Relaxed structures from a DFT study of interstitial H in amorphous In-Zn oxide (In:Zn = 2:1)

They can include metastable forms and reference structures, such as a clean host or a free molecule. Learned potentials proposed many of the starting structures, and made any amorphous part.

A periodic cell (HIn48O96Zn24, charge +1), relaxed in HSE06:
169
Lattice="13.0532 0 0 0 13.0532 0 0 0 13.0532" pbc="T T T"
Zn 1.098 4.896 0.011
O 9.864 8.93 0.24
O 0.155 7.788 0.321
O 6.566 3.772 0.366
Zn 4.503 4.593 0.371
In 0.974 12.171 0.367
O 5.193 6.374 0.517
Zn 10.25 10.869 0.47
O 4.781 11.463 0.515
O 5.259 1.016 0.687
Zn 6.601 10.632 0.72
In 11.095 0.78 0.803
O 9.276 12.784 0.773
Zn 3.447 7.26 0.941
O 11.999 11.869 0.865
In 7.344 5.576 1.032
O 12.536 4.998 1.081
O 2.596 5.53 1.119
O 2.516 0.48 1.173
O 12.949 1.637 1.195
O 9.388 4.712 1.221
O 3.333 9.061 1.493
O 3.962 3.228 1.731
O 7.882 7.505 1.676
Zn 5.871 2.564 1.781
Zn 7.971 0.16 2.102
In 4.364 12.796 2.094
In 0 6.995 2.192
In 12.337 3.317 2.313
Zn 9.686 8.455 2.27
O 7.129 11.449 2.299
O 10.536 2.08 2.383
Zn 8.863 3.11 2.371
O 1.166 11.589 2.422
O 10.241 10.423 2.528
In 1.044 0.808 2.747
O 7.389 1.903 2.743
O 11.047 7.179 2.737
Zn 10.177 5.523 2.912
In 12.227 10.914 2.86
In 2.649 4.446 2.959
O 0.407 8.997 2.982
O 6.433 5.486 3.062
In 2.437 9.987 3.05
O 1.082 3.042 3.408
In 6.668 7.573 3.395
O 1.231 5.994 3.573
O 3.901 11.497 3.603
O 12.28 0.039 3.728
O 11.583 4.43 3.847
In 8.582 10.9 3.79
O 8.983 4.328 3.933
O 8.391 8.817 3.876
O 8.911 12.975 3.95
Zn 10.571 0.952 4.099
O 2.376 0.916 4.226
O 5.24 0.863 4.404
O 5.263 8.635 4.509
Zn 5.239 10.552 4.694
O 3.501 4.031 4.912
In 7.268 4.826 4.906
In 7.228 0.673 4.961
O 12.209 10.507 4.985
In 12.991 5.303 5.076
In 0.398 8.807 5.07
O 2.329 9.461 5.07
O 6.92 11.401 5.096
Zn 4.797 2.59 5.275
Zn 10.227 3.697 5.333
O 7.148 6.838 5.414
Zn 12.915 12.404 5.384
In 3.556 12.877 5.439
In 1.772 2.468 5.452
O 10.119 1.827 5.767
In 8.688 8.241 5.819
O 6.647 2.996 5.861
O 12.73 7.154 5.939
O 9.389 10.312 6.093
H 11.286 7.38 6.189
O 1.204 4.263 6.409
O 1.51 12.197 6.356
O 11.581 4.546 6.498
In 5.439 7.889 6.468
O 4.399 11.335 6.469
O 3.487 1.694 6.579
O 10.362 7.457 6.616
O 0.238 1.735 6.707
O 8.728 4.734 6.691
In 3.071 5.082 6.846
O 7.922 0.132 6.948
In 11.338 10.369 6.891
In 2.398 10.3 7.004
In 7.631 10.999 6.979
O 11.629 12.456 7.057
O 4.959 5.976 7.165
O 7.235 8.834 7.26
O 0.369 9.451 7.336
In 10.011 0.679 7.487
In 7.654 3.379 7.709
O 4.101 9.048 7.703
In 12.704 3.37 7.819
In 10.312 5.653 7.761
Zn 0.474 7.425 7.842
O 2.218 6.638 7.874
In 0.492 0.105 7.996
O 3.536 3.83 8.642
In 4.713 11.418 8.614
In 3.64 1.749 8.665
O 8.846 2.034 8.712
O 5.234 0.479 8.776
O 10.962 9.785 8.802
O 2.693 11.499 8.753
Zn 5.177 5.066 8.886
O 12.005 6.711 8.866
O 6.809 11.267 8.868
In 7.316 0.415 9.031
Zn 7.617 7.938 9.002
O 11.032 4.142 9.056
O 9.069 6.649 9.209
In 3.448 7.766 9.183
O 6.467 3.777 9.316
O 1.769 1.143 9.359
O 11.89 1.425 9.393
Zn 0.034 9.81 9.435
O 9.306 12.601 9.368
O 0.757 3.869 9.539
O 0.093 11.755 9.552
O 1.669 8.677 9.742
In 10.625 8.002 9.886
O 5.867 8.169 9.874
Zn 9.617 10.742 9.852
O 4.17 6.068 10.248
O 8.605 9.152 10.291
In 10.234 2.717 10.359
In 12.379 5.29 10.397
In 2.71 4.498 10.526
In 2.081 12.345 10.544
In 6.654 10.017 10.706
In 11.679 12.729 10.673
O 4.736 10.972 10.787
In 0.379 2.261 10.912
Zn 8.889 5.679 10.953
O 12.256 8.761 10.991
O 7.034 1.089 11.093
O 8.691 3.797 11.215
O 1.184 5.88 11.325
O 3.584 0.598 11.359
In 6.663 3.21 11.382
O 10.775 6.325 11.593
In 1.204 8.005 11.618
O 10.328 11.43 11.564
O 0.401 0.311 11.733
O 4.457 3.541 11.691
O 11.829 3.61 11.654
In 5.468 7.175 11.684
O 10.454 1.152 11.805
In 8.757 12.944 11.795
In 5.39 12.802 11.923
O 7.517 6.487 12.04
O 3.38 8.063 11.988
O 7.198 11.612 12.023
O 1.817 3.239 12.122
O 1.905 10.907 12.103
O 6.336 9.072 12.611
In 3.725 10.002 12.61
Zn 11.434 8.048 12.667
Zn 8.138 8.207 12.839
In 3.363 2.003 12.95
Zn 10.85 4.789 12.984

A periodic cell (HIn48O96Zn24, charge +1), relaxed in r2SCAN:
169
Lattice="13.0532 0 0 0 13.0532 0 0 0 13.0532" pbc="T T T"
O 9.853 8.927 0.24
O 0.156 7.81 0.33
O 6.565 3.767 0.387
Zn 4.511 4.583 0.374
In 0.997 12.145 0.363
O 5.179 6.374 0.525
Zn 10.243 10.865 0.468
O 4.787 11.479 0.534
O 5.284 1.044 0.68
Zn 6.609 10.631 0.739
In 11.117 0.772 0.798
O 9.284 12.782 0.788
Zn 3.435 7.241 0.936
O 12.01 11.85 0.854
In 7.354 5.57 1.042
O 12.542 5.023 1.074
O 2.588 5.528 1.112
O 2.538 0.461 1.175
O 12.977 1.648 1.182
O 9.402 4.717 1.221
O 3.336 9.036 1.45
O 3.97 3.229 1.75
O 7.879 7.509 1.669
Zn 5.871 2.575 1.818
Zn 7.979 0.168 2.11
In 4.43 12.831 2.15
In 0.006 6.976 2.193
In 12.332 3.322 2.296
Zn 9.667 8.46 2.278
O 7.111 11.469 2.313
O 10.538 2.081 2.377
Zn 8.871 3.114 2.355
O 1.18 11.57 2.432
O 10.23 10.422 2.51
O 11.043 7.196 2.742
In 1.053 0.796 2.751
O 7.4 1.914 2.76
In 12.233 10.883 2.841
Zn 10.155 5.553 2.921
In 2.664 4.451 2.971
O 0.434 8.969 2.983
In 2.466 9.961 3.046
O 6.394 5.482 3.054
In 6.653 7.586 3.392
O 1.057 3.079 3.451
O 1.261 6.016 3.61
O 3.907 11.47 3.611
O 12.28 0.035 3.717
O 11.557 4.444 3.826
In 8.597 10.909 3.82
O 8.964 4.338 3.913
O 8.381 8.818 3.876
O 8.935 12.992 3.938
Zn 10.589 0.965 4.098
O 2.446 0.958 4.177
O 5.241 0.851 4.328
O 5.231 8.637 4.51
Zn 5.263 10.547 4.693
O 3.523 4.017 4.923
In 7.237 4.824 4.901
In 7.256 0.732 4.957
O 12.194 10.468 4.96
In 13.024 5.211 5.058
In 0.42 8.792 5.079
O 2.37 9.401 5.074
O 6.909 11.444 5.087
Zn 4.8 2.562 5.245
Zn 10.206 3.713 5.323
O 7.145 6.845 5.404
Zn 12.873 12.361 5.375
In 3.553 12.851 5.421
In 1.79 2.451 5.47
O 10.112 1.84 5.761
O 6.672 2.935 5.838
In 8.737 8.203 5.823
O 12.763 7.094 5.965
O 9.369 10.344 6.037
H 11.736 7.299 6.169
O 1.519 12.17 6.285
O 1.223 4.245 6.454
O 11.585 4.532 6.482
In 5.447 7.887 6.482
O 4.419 11.316 6.461
O 3.514 1.665 6.581
O 10.466 7.594 6.64
O 0.221 1.708 6.679
O 8.743 4.765 6.655
In 3.101 5.077 6.858
In 11.299 10.261 6.865
O 7.947 0.139 6.952
In 2.413 10.278 6.998
In 7.622 11.005 6.97
O 11.645 12.392 7.042
O 5.027 5.931 7.142
O 7.246 8.841 7.259
O 0.37 9.431 7.299
In 10.058 0.667 7.487
In 7.697 3.39 7.696
In 10.351 5.746 7.707
In 12.673 3.333 7.837
O 4.13 9.078 7.755
O 2.304 6.659 7.903
In 0.525 0.068 7.957
Zn 0.587 7.492 8.02
O 3.559 3.822 8.644
In 4.724 11.392 8.606
In 3.657 1.734 8.688
O 8.877 2.04 8.715
O 2.682 11.534 8.719
O 5.249 0.455 8.783
O 10.978 9.811 8.833
Zn 5.212 5.049 8.877
O 12.042 6.755 8.878
O 6.842 11.272 8.89
In 7.336 0.431 9.026
O 11.014 4.2 9.048
Zn 7.626 7.932 8.983
O 9.065 6.643 9.206
O 1.751 1.15 9.349
O 11.876 1.457 9.342
O 6.48 3.737 9.306
In 3.503 7.803 9.278
Zn 13.033 9.836 9.443
O 9.359 12.612 9.38
O 0.761 3.874 9.541
O 0.096 11.761 9.545
O 1.599 8.646 9.664
In 10.616 8.013 9.912
O 5.875 8.168 9.867
Zn 9.597 10.748 9.856
In 10.237 2.739 10.348
O 4.225 6.034 10.256
O 8.614 9.14 10.299
In 12.388 5.307 10.395
In 2.72 4.503 10.522
In 2.075 12.341 10.54
In 11.65 12.732 10.639
In 6.666 10.018 10.709
O 4.731 10.971 10.78
In 0.388 2.256 10.914
Zn 8.897 5.677 10.94
O 12.25 8.804 11.026
O 7.044 1.089 11.096
O 3.583 0.61 11.335
O 8.699 3.806 11.25
O 1.204 5.912 11.325
In 6.665 3.21 11.392
O 10.776 6.342 11.6
In 1.194 8.061 11.617
O 10.317 11.416 11.578
O 0.394 0.299 11.731
O 4.465 3.531 11.698
O 11.834 3.62 11.661
In 5.492 7.152 11.684
O 10.471 1.158 11.797
In 8.758 12.952 11.81
O 3.394 8.086 11.865
In 5.396 12.812 11.928
O 7.532 6.487 12.042
O 7.203 11.602 12.045
O 1.818 3.249 12.133
O 1.897 10.852 12.078
O 6.314 9.073 12.623
In 3.764 10.001 12.597
Zn 11.431 8.055 12.694
Zn 8.134 8.216 12.836
In 3.363 1.997 12.961
Zn 10.843 4.792 12.976
Zn 1.093 4.904 13.049

A periodic cell (HIn48O96Zn24, charge +1), relaxed in HSE06:
169
Lattice="13.0532 0 0 0 13.0532 0 0 0 13.0532" pbc="T T T"
Zn 1.103 4.896 0.008
O 9.869 8.933 0.24
O 0.168 7.784 0.324
O 6.568 3.775 0.366
Zn 4.516 4.588 0.368
In 0.975 12.166 0.359
O 5.185 6.377 0.506
Zn 10.249 10.871 0.47
O 4.79 11.459 0.512
O 5.256 1.014 0.684
Zn 6.611 10.628 0.721
In 11.1 0.778 0.794
O 9.282 12.783 0.766
Zn 3.447 7.257 0.929
O 12.004 11.868 0.864
In 7.353 5.576 1.037
O 12.544 4.992 1.08
O 2.591 5.534 1.129
O 2.513 0.475 1.168
O 12.958 1.63 1.201
O 9.392 4.704 1.219
O 3.325 9.058 1.469
O 3.967 3.228 1.728
O 7.888 7.508 1.677
Zn 5.878 2.556 1.778
Zn 7.982 0.139 2.108
In 4.355 12.793 2.083
In 0.01 6.987 2.194
In 12.339 3.309 2.307
Zn 9.692 8.454 2.276
O 7.154 11.423 2.304
O 10.541 2.071 2.378
Zn 8.867 3.1 2.37
O 1.171 11.577 2.416
O 10.249 10.419 2.528
O 7.395 1.887 2.736
O 11.053 7.169 2.716
In 1.042 0.792 2.754
Zn 10.176 5.519 2.91
In 12.232 10.906 2.858
In 2.66 4.443 2.962
O 0.418 8.984 2.997
In 2.445 9.976 3.043
O 6.438 5.493 3.058
O 1.077 3.058 3.428
In 6.689 7.579 3.407
O 1.242 6.003 3.592
O 3.903 11.494 3.596
O 12.286 0.026 3.735
O 11.577 4.42 3.837
In 8.6 10.883 3.816
O 8.982 4.321 3.928
O 8.414 8.799 3.896
O 8.921 12.966 3.953
Zn 10.578 0.95 4.096
O 2.396 0.926 4.21
O 5.249 0.868 4.416
O 5.268 8.633 4.51
Zn 5.24 10.548 4.687
O 3.516 4.031 4.911
In 7.27 4.829 4.904
In 7.234 0.653 4.96
O 12.199 10.489 4.982
In 13.014 5.242 5.055
In 0.416 8.822 5.087
O 2.35 9.451 5.067
O 6.913 11.406 5.093
Zn 4.815 2.594 5.287
Zn 10.22 3.701 5.344
O 7.16 6.836 5.417
Zn 12.892 12.377 5.4
In 3.564 12.88 5.431
In 1.779 2.458 5.459
O 10.137 1.825 5.767
In 8.745 8.199 5.84
O 6.657 3.016 5.878
O 12.736 7.127 5.93
O 9.375 10.334 6.072
H 11.707 7.314 6.155
O 1.512 12.197 6.349
O 1.224 4.256 6.418
O 11.599 4.555 6.485
In 5.459 7.886 6.47
O 4.397 11.338 6.466
O 3.492 1.692 6.579
O 10.456 7.555 6.636
O 0.233 1.737 6.705
O 8.764 4.755 6.678
In 3.096 5.079 6.838
O 7.926 0.124 6.946
In 11.308 10.303 6.88
In 2.414 10.303 6.999
In 7.621 10.985 6.974
O 11.625 12.418 7.063
O 4.988 5.968 7.16
O 7.25 8.829 7.255
O 0.382 9.437 7.307
In 10.014 0.661 7.474
In 7.691 3.412 7.713
In 10.351 5.735 7.715
O 4.124 9.061 7.715
In 12.696 3.373 7.822
O 2.275 6.655 7.849
In 0.487 0.105 7.987
Zn 0.566 7.49 7.996
O 3.549 3.83 8.641
In 4.718 11.412 8.614
In 3.647 1.75 8.664
O 8.858 2.034 8.7
O 5.236 0.474 8.777
O 10.994 9.805 8.828
O 2.696 11.474 8.763
Zn 5.191 5.064 8.883
O 12.045 6.734 8.882
O 6.813 11.268 8.867
In 7.319 0.423 9.022
O 11.028 4.178 9.037
Zn 7.635 7.942 8.993
O 9.088 6.656 9.214
In 3.486 7.775 9.198
O 1.774 1.14 9.348
O 6.49 3.785 9.317
O 11.897 1.44 9.384
O 9.31 12.61 9.374
O 0.764 3.871 9.535
Zn 0.013 9.84 9.455
O 0.102 11.771 9.557
O 1.617 8.61 9.68
In 10.636 8.01 9.891
O 5.878 8.167 9.87
Zn 9.623 10.753 9.857
In 10.242 2.731 10.338
O 4.187 6.062 10.251
O 8.614 9.161 10.285
In 12.38 5.29 10.394
In 2.721 4.497 10.524
In 2.085 12.356 10.539
In 6.665 10.019 10.704
In 11.677 12.744 10.669
O 4.745 10.971 10.786
In 0.385 2.266 10.907
Zn 8.9 5.68 10.945
O 12.264 8.775 11.011
O 7.037 1.093 11.088
O 8.702 3.799 11.216
O 1.193 5.879 11.323
O 3.589 0.597 11.357
In 6.674 3.213 11.381
O 11.833 3.612 11.646
O 10.785 6.33 11.598
In 1.201 8.003 11.609
O 10.337 11.439 11.565
O 0.403 0.319 11.733
O 4.464 3.537 11.688
In 5.487 7.172 11.68
O 10.458 1.163 11.798
In 8.762 12.952 11.789
O 3.375 8.081 11.936
In 5.398 12.803 11.919
O 7.528 6.484 12.043
O 7.205 11.614 12.023
O 1.823 3.24 12.12
O 1.904 10.904 12.088
O 6.343 9.07 12.605
In 3.731 10.006 12.596
Zn 11.441 8.044 12.681
Zn 8.146 8.206 12.843
In 3.365 2.002 12.948
Zn 10.853 4.789 12.982

A periodic cell (HIn48O96Zn24, charge +1), relaxed in r2SCAN:
169
Lattice="13.0532 0 0 0 13.0532 0 0 0 13.0532" pbc="T T T"
O 9.887 8.911 0.189
Zn 4.515 4.569 0.331
O 0.159 7.889 0.309
O 6.737 3.663 0.435
In 0.959 12.166 0.373
Zn 10.235 10.838 0.48
O 5.254 6.328 0.563
O 4.771 11.474 0.607
O 5.267 1.031 0.688
Zn 6.588 10.587 0.732
In 11.068 0.74 0.826
O 9.238 12.716 0.816
O 11.985 11.828 0.873
O 12.567 4.993 0.991
O 2.657 5.464 1.035
In 7.408 5.526 0.975
Zn 3.472 7.21 0.978
O 2.464 0.54 1.143
O 12.946 1.586 1.192
O 9.455 4.674 1.189
O 7.968 7.46 1.604
O 3.404 9.008 1.551
O 4.003 3.196 1.742
Zn 5.901 2.548 1.812
In 0.015 6.966 2.128
In 4.255 12.93 2.113
Zn 7.946 0.034 2.163
Zn 8.862 3.062 2.307
In 12.37 3.311 2.253
Zn 9.693 8.421 2.26
O 10.549 2.059 2.397
O 7.089 11.248 2.407
O 1.196 11.551 2.415
O 10.251 10.367 2.526
O 11.069 7.159 2.721
In 1.009 0.757 2.801
O 7.415 1.824 2.776
In 2.687 4.378 2.938
Zn 10.192 5.51 2.874
In 12.261 10.811 2.854
O 6.457 5.433 2.995
O 0.435 8.93 3.004
In 2.486 9.964 3.084
In 6.68 7.529 3.264
O 1.089 2.962 3.433
O 1.256 5.893 3.434
O 3.975 11.503 3.572
O 11.606 4.416 3.791
Zn 5.674 10.588 3.832
O 12.278 12.986 3.783
O 8.992 4.297 3.861
O 8.382 8.765 3.865
In 8.72 10.862 3.942
O 8.966 12.945 3.936
Zn 10.615 0.937 4.104
O 2.436 0.795 4.226
O 5.275 8.723 4.223
O 5.254 0.926 4.355
In 7.271 4.812 4.842
In 7.289 0.789 4.929
O 3.529 4.062 4.936
In 0.017 5.238 5.01
O 12.143 10.344 4.997
O 6.858 11.522 5.012
In 0.396 8.69 5.109
O 2.276 9.541 5.076
Zn 4.8 2.618 5.293
Zn 10.242 3.706 5.268
O 6.997 6.83 5.363
Zn 12.846 12.201 5.448
In 3.743 12.801 5.412
In 1.77 2.327 5.484
O 10.025 1.836 5.734
O 6.694 2.986 5.847
In 8.609 8.178 5.839
O 0.53 6.926 6.037
O 9.19 10.376 6.069
In 5.326 7.973 6.225
O 1.197 4.135 6.408
O 11.571 4.632 6.4
O 1.449 12.181 6.453
O 3.523 1.648 6.578
O 0.093 1.696 6.643
O 8.757 4.865 6.58
O 10.442 7.801 6.586
O 4.405 11.405 6.721
In 11.132 10.019 6.822
O 7.844 0.13 6.949
In 2.975 5.098 6.863
In 7.33 11.006 6.921
In 2.391 10.328 7.003
O 11.524 12.272 7.046
O 7.077 8.845 7.211
O 4.767 6.156 7.316
In 9.953 0.558 7.408
O 0.345 9.352 7.44
O 3.907 8.869 7.455
In 10.383 5.895 7.583
In 12.575 3.361 7.747
In 7.802 3.452 7.667
Zn 0.57 7.359 7.931
In 0.314 0.106 7.992
O 2.13 6.274 8.457
O 3.548 3.825 8.594
In 3.601 1.77 8.678
O 8.893 2.016 8.66
O 11.974 6.78 8.834
O 10.859 9.808 8.848
In 4.653 11.563 8.785
O 5.215 0.549 8.913
Zn 5.212 4.957 8.874
Zn 7.537 7.946 8.931
O 6.778 11.298 8.926
In 7.317 0.466 9.036
O 10.927 4.21 8.951
In 3.733 7.6 9.045
O 2.647 11.148 8.993
O 9.009 6.673 9.114
O 1.731 1.087 9.311
O 6.55 3.732 9.266
Zn 12.877 9.849 9.329
O 11.884 1.42 9.371
O 9.303 12.629 9.418
O 0.646 3.865 9.458
O 0.042 11.751 9.581
O 2.009 8.768 9.747
H 2.32 9.719 9.655
O 5.79 8.185 9.848
Zn 9.495 10.763 9.845
In 10.553 8.012 9.913
In 2.481 4.765 10.215
In 10.231 2.709 10.294
In 12.285 5.315 10.331
O 4.284 5.959 10.32
O 8.541 9.123 10.289
In 1.986 12.349 10.575
In 6.628 10.015 10.727
In 11.605 12.72 10.684
Zn 8.844 5.658 10.817
In 0.387 2.268 10.873
O 12.368 8.754 10.901
O 4.729 10.972 10.884
O 7.05 1.058 11.117
O 8.718 3.801 11.205
O 1.066 5.984 11.289
O 3.535 0.546 11.365
In 6.7 3.179 11.409
O 10.727 6.376 11.538
O 11.803 3.616 11.591
In 1.264 8.101 11.625
O 10.279 11.383 11.58
O 0.365 0.318 11.739
In 5.467 7.141 11.712
O 10.434 1.151 11.826
O 4.607 3.439 11.752
In 8.731 12.929 11.827
O 1.869 3.325 11.958
O 7.524 6.469 11.972
In 5.38 12.809 11.981
O 3.39 8.021 12.078
O 1.866 10.825 12.125
O 7.182 11.576 12.1
Zn 11.471 8.08 12.618
O 6.328 9.026 12.621
In 3.735 9.989 12.689
Zn 8.173 8.182 12.77
In 3.363 2.045 12.876
Zn 10.847 4.766 12.922
Zn 1.141 4.905 12.982

A periodic cell (HIn48O96Zn24, charge +1), relaxed in HSE06:
169
Lattice="13.0532 0 0 0 13.0532 0 0 0 13.0532" pbc="T T T"
O 9.902 8.91 0.185
Zn 4.501 4.579 0.344
O 0.174 7.848 0.298
In 0.941 12.195 0.375
O 6.805 3.643 0.459
O 5.26 6.329 0.546
Zn 10.239 10.839 0.478
O 4.783 11.442 0.552
O 5.262 0.997 0.68
Zn 6.602 10.585 0.697
In 11.049 0.738 0.831
O 9.228 12.712 0.79
O 11.98 11.84 0.878
O 12.584 4.952 0.997
In 7.412 5.528 0.979
Zn 3.489 7.224 0.984
O 2.454 0.551 1.14
O 2.665 5.468 1.054
O 12.933 1.551 1.231
O 9.461 4.678 1.186
O 7.971 7.46 1.604
O 3.38 9.035 1.554
O 4.002 3.192 1.735
Zn 5.905 2.523 1.789
In 4.222 12.854 2.009
In 0.023 6.974 2.131
Zn 7.951 0.012 2.157
Zn 8.849 3.062 2.31
In 12.388 3.289 2.264
Zn 9.716 8.413 2.252
O 10.544 2.054 2.389
O 7.092 11.217 2.395
O 1.185 11.561 2.403
O 10.257 10.367 2.536
O 11.086 7.137 2.704
In 1.013 0.74 2.819
O 7.41 1.795 2.784
In 2.689 4.368 2.943
Zn 10.22 5.478 2.865
In 12.251 10.833 2.868
O 6.497 5.449 3.005
O 0.419 8.95 3.006
In 2.463 9.984 3.078
In 6.713 7.523 3.277
O 1.113 2.939 3.432
O 1.247 5.881 3.42
O 3.986 11.532 3.541
O 11.627 4.384 3.798
Zn 5.671 10.578 3.814
O 12.275 12.969 3.797
O 9.002 4.29 3.872
O 8.407 8.75 3.874
In 8.71 10.84 3.935
O 8.956 12.914 3.937
Zn 10.6 0.923 4.089
O 5.305 8.706 4.222
O 2.361 0.745 4.304
O 5.285 0.969 4.448
In 7.297 0.76 4.926
O 3.551 4.105 4.927
In 7.298 4.823 4.853
In 0.017 5.248 4.998
O 12.116 10.344 5.015
O 6.848 11.502 5.017
In 0.392 8.726 5.107
O 2.247 9.604 5.066
Zn 4.815 2.664 5.345
Zn 10.246 3.697 5.281
O 7.013 6.829 5.375
In 3.792 12.84 5.39
In 1.737 2.311 5.504
Zn 12.811 12.202 5.484
O 10.019 1.822 5.723
In 8.605 8.181 5.846
O 6.689 3.065 5.894
O 0.45 6.957 5.998
O 9.181 10.374 6.066
In 5.336 7.968 6.219
O 1.209 4.148 6.379
O 11.577 4.653 6.395
O 1.366 12.174 6.532
O 3.498 1.683 6.578
O 8.778 4.869 6.601
O 10.414 7.816 6.621
O 0.078 1.722 6.689
O 4.333 11.444 6.726
In 3.002 5.079 6.847
In 11.11 10.02 6.829
O 7.831 0.125 6.944
In 7.339 10.999 6.918
In 2.377 10.358 7.008
O 11.473 12.286 7.081
O 7.076 8.844 7.202
O 4.768 6.16 7.316
In 9.915 0.567 7.397
O 3.895 8.863 7.414
O 0.358 9.347 7.454
In 10.386 5.898 7.581
In 12.586 3.406 7.733
In 7.802 3.486 7.695
Zn 0.563 7.353 7.898
In 0.268 0.124 8.029
O 2.137 6.27 8.41
O 8.88 2.016 8.645
O 3.548 3.821 8.597
In 3.579 1.771 8.66
O 11.978 6.76 8.83
O 10.864 9.805 8.848
In 4.637 11.578 8.778
O 5.197 0.561 8.903
O 10.936 4.194 8.941
Zn 5.199 4.961 8.902
Zn 7.546 7.955 8.931
O 6.739 11.293 8.891
In 7.295 0.464 9.028
In 3.742 7.597 9
O 2.653 11.129 9.019
O 9.027 6.68 9.121
O 1.734 1.088 9.319
O 6.58 3.788 9.297
Zn 12.877 9.867 9.328
O 11.889 1.403 9.423
O 0.641 3.871 9.446
O 9.229 12.632 9.448
O 0.042 11.763 9.613
H 2.339 9.694 9.669
O 5.786 8.172 9.843
O 2.051 8.742 9.767
In 10.57 8.005 9.888
Zn 9.517 10.77 9.855
In 2.452 4.795 10.168
In 10.244 2.697 10.287
In 12.267 5.303 10.327
O 4.248 5.978 10.317
O 8.535 9.14 10.272
In 1.993 12.357 10.575
In 6.621 10.013 10.707
In 11.639 12.737 10.74
Zn 8.848 5.655 10.822
In 0.401 2.282 10.864
O 12.38 8.732 10.885
O 4.737 10.97 10.869
O 7.045 1.061 11.107
O 8.739 3.788 11.187
O 1.052 5.966 11.274
O 3.543 0.536 11.378
In 6.732 3.177 11.432
O 10.736 6.373 11.527
O 11.813 3.61 11.575
In 1.263 8.058 11.609
O 10.305 11.399 11.573
O 0.386 0.345 11.749
In 5.467 7.146 11.704
O 10.429 1.155 11.841
O 4.661 3.426 11.794
In 8.737 12.927 11.795
O 1.896 3.326 11.932
In 5.391 12.804 11.949
O 7.518 6.453 11.975
O 3.38 8.023 12.102
O 1.87 10.875 12.14
O 7.187 11.582 12.066
Zn 11.482 8.066 12.604
O 6.353 9.018 12.59
In 3.703 9.988 12.668
Zn 8.182 8.167 12.767
In 3.382 2.049 12.86
Zn 10.867 4.755 12.929
Zn 1.161 4.896 12.98
